Relaxed point defects in CuSK (Pnma)

Each is one defect in a periodic cell, named by the atoms that it adds and removes. Nearby atoms may have rearranged, and its site needn't be the most stable one. Unless it was free, the lattice is the bulk crystal's, which may come from another functional.

One Cu vacancy (Cu23K24S24, net moment 0.9 μB), relaxed in r2SCAN:
71
Lattice="-10.7678 0 6.2513 -10.7678 0 -6.2513 -21.5355 -15.7261 0" pbc="T T T"
S -31.236 -14.247 -4.816
S -25.978 -9.177 -4.531
S -15.23 -3.935 -4.512
K -9.162 -1.214 -3.431
K -19.888 -6.54 -3.271
K -30.595 -11.739 -3.153
K -33.866 -14.4 -3.117
Cu -26.856 -13.103 -3.069
Cu -26.892 -10.483 -3.101
K -23.197 -9.218 -3.051
Cu -16.152 -7.863 -3.126
Cu -16.189 -5.247 -3.122
Cu -16.172 -2.617 -3.112
Cu -5.384 0 -3.126
K -12.448 -3.913 -3.01
S -6.42 -1.316 -1.794
S -27.806 -11.787 -1.671
S -17.142 -6.571 -1.733
S -17.11 -1.294 -1.714
S -33.267 -11.797 -1.372
S -22.442 -11.755 -1.364
S -22.509 -6.612 -1.436
S -11.744 -6.557 -1.392
S -11.694 -1.298 -1.431
K -17.855 -3.926 -0.157
K -39.31 -14.384 -0.058
K -28.607 -14.443 -0.123
K -28.541 -9.167 -0.095
K -17.811 -9.198 -0.12
K -7.052 -3.901 -0.139
Cu -21.661 -2.771 -0.093
Cu -32.327 -13.112 0.034
Cu -32.299 -10.487 0.013
Cu -21.504 -10.428 0.03
Cu -21.536 -7.863 0
Cu -10.768 -7.863 0
Cu -21.567 -5.298 -0.03
Cu -10.772 -5.239 -0.013
Cu -10.744 -2.614 -0.034
Cu -10.768 0 0
Cu -21.41 -12.955 0.093
K -36.019 -11.825 0.139
K -14.53 -6.559 0.095
K -25.26 -6.528 0.12
K -14.464 -1.283 0.123
K -3.761 -1.342 0.058
K -25.216 -11.8 0.157
S -31.377 -14.428 1.431
S -31.328 -9.169 1.392
S -20.562 -9.114 1.436
S -20.629 -3.971 1.364
S -9.804 -3.929 1.372
S -25.961 -14.432 1.714
S -25.929 -9.155 1.733
S -15.265 -3.939 1.671
S -36.651 -14.41 1.794
K -30.623 -11.813 3.01
Cu -26.899 -13.109 3.112
Cu -26.882 -10.479 3.122
Cu -16.152 -7.863 3.126
K -19.874 -6.508 3.051
Cu -16.179 -5.243 3.101
Cu -16.215 -2.623 3.069
K -9.205 -1.326 3.117
Cu -5.384 0 3.126
K -12.476 -3.987 3.153
K -23.183 -9.186 3.271
K -33.909 -14.512 3.431
S -27.841 -11.791 4.512
S -17.093 -6.549 4.531
S -11.835 -1.479 4.816
